Relaxed structures: I4/mmm TiAl3(112) on Pm-3m CuAu3(111)

2 cells of TiAl3(112) on 2 of CuAu3(111), with [1-10] along [10-1]; the film is strained by +4.8% and −3.1% in the plane and +0.2% along its normal. The learned potential PET-MAD placed the film on the substrate, for up to three pairs of terminations. DFT then relaxed up to 6 Å on each side of the interface, with the rest of the substrate held and the rest of the film rigid, and the same atoms of each slab alone.

The interface (36 Al, 30 Au, 10 Cu and 12 Ti atoms), relaxed in r2SCAN+rVV10:
88
Lattice="5.6551 0 0 0 9.7949 0 0 0 36" pbc="T T F"
Au 4.26 0.805 6.549
Au 2.833 3.287 6.55
Au 1.433 5.702 6.549
Au 0.005 8.184 6.55
Au 1.398 0.812 6.55
Au 4.226 5.709 6.55
Cu 0.002 3.27 6.728
Cu 2.829 8.167 6.728
Au 2.827 0.01 8.929
Cu 5.649 0.004 8.902
Au 1.422 2.447 8.928
Au 4.235 2.446 8.929
Cu 2.822 4.901 8.902
Au 5.654 4.907 8.929
Au 1.407 7.343 8.929
Au 4.25 7.344 8.928
Au 0 1.633 11.228
Cu 2.828 1.633 11.228
Au 1.414 4.081 11.228
Au 4.241 4.081 11.228
Cu 0 6.53 11.228
Au 2.828 6.53 11.228
Au 1.414 8.979 11.228
Au 4.241 8.979 11.228
Au 1.415 0.807 13.537
Au 4.24 0.807 13.536
Au 2.827 3.249 13.508
Cu 0 3.273 13.524
Au 1.408 5.701 13.544
Au 4.247 5.701 13.544
Cu 2.827 8.151 13.493
Au 5.654 8.158 13.535
Cu 2.827 4.861 15.844
Au 1.413 2.443 15.853
Au 4.242 2.444 15.853
Au 0 4.886 15.94
Au 1.432 7.34 15.852
Au 4.221 7.338 15.853
Cu 0 9.793 15.895
Au 2.828 9.765 15.878
Al 5.654 1.563 17.97
Al 1.452 4.032 18.032
Al 4.2 4.032 18.032
Al 5.654 6.478 18.013
Al 1.407 8.941 18.029
Al 4.246 8.94 18.03
Ti 2.826 1.619 18.099
Ti 2.826 6.511 18.064
Al 1.395 0.593 20.31
Al 4.257 0.593 20.31
Al 2.827 3.034 20.34
Ti 5.654 3.034 20.267
Al 1.397 5.493 20.306
Al 4.255 5.494 20.306
Al 2.826 7.942 20.312
Ti 5.654 7.935 20.282
Al 1.419 2.013 22.598
Al 4.237 2.011 22.599
Ti 2.826 4.461 22.596
Al 5.651 4.459 22.595
Al 1.419 6.91 22.598
Al 4.237 6.909 22.599
Ti 2.826 9.358 22.596
Al 5.651 9.357 22.595
Al 2.823 0.957 24.882
Ti 5.654 0.959 24.883
Al 1.409 3.407 24.886
Al 4.247 3.408 24.884
Al 2.823 5.855 24.882
Ti 5.654 5.856 24.883
Al 1.409 8.304 24.886
Al 4.247 8.306 24.884
Al 0.001 2.386 27.135
Al 0.001 7.284 27.135
Ti 2.829 2.392 27.172
Al 1.423 4.838 27.173
Al 4.235 4.838 27.172
Ti 2.829 7.289 27.172
Al 1.423 9.735 27.173
Al 4.235 9.735 27.172
Al 1.375 1.423 29.439
Al 4.284 1.421 29.435
Ti 0.001 3.81 29.41
Al 1.375 6.32 29.439
Al 4.284 6.319 29.435
Ti 0.001 8.707 29.41
Al 2.832 3.96 29.498
Al 2.832 8.857 29.498

The strained slab of I4/mmm TiAl3(112) alone (36 Al and 12 Ti atoms), relaxed in r2SCAN+rVV10:
48
Lattice="5.6551 0 0 0 9.7949 0 0 0 25.6" pbc="T T F"
Al 5.654 1.492 7.004
Al 5.654 6.389 7.004
Ti 2.826 1.637 7.135
Al 1.465 4.043 7.089
Al 4.188 4.043 7.089
Ti 2.826 6.535 7.135
Al 1.465 8.94 7.089
Al 4.188 8.941 7.089
Ti 5.653 3.05 9.336
Ti 5.653 7.947 9.336
Al 1.411 0.605 9.352
Al 4.239 0.605 9.352
Al 2.825 3.066 9.393
Al 1.411 5.503 9.352
Al 4.239 5.503 9.352
Al 2.825 7.963 9.393
Al 1.417 2.037 11.657
Al 4.234 2.035 11.659
Ti 2.823 4.485 11.656
Al 5.648 4.484 11.654
Al 1.417 6.934 11.657
Al 4.234 6.933 11.659
Ti 2.823 9.383 11.656
Al 5.648 9.381 11.654
Al 2.82 0.981 13.941
Ti 5.651 0.983 13.943
Al 1.407 3.431 13.946
Al 4.244 3.432 13.944
Al 2.82 5.879 13.941
Ti 5.651 5.88 13.943
Al 1.407 8.328 13.946
Al 4.244 8.33 13.944
Ti 2.826 2.416 16.231
Al 5.653 2.411 16.195
Al 1.421 4.862 16.233
Al 4.232 4.862 16.232
Ti 2.826 7.314 16.231
Al 5.653 7.308 16.195
Al 1.421 9.759 16.233
Al 4.232 9.759 16.232
Al 1.373 1.447 18.498
Al 4.281 1.446 18.495
Ti 5.654 3.834 18.469
Al 1.373 6.344 18.498
Al 4.281 6.343 18.495
Ti 5.654 8.731 18.469
Al 2.829 3.984 18.558
Al 2.829 8.882 18.558
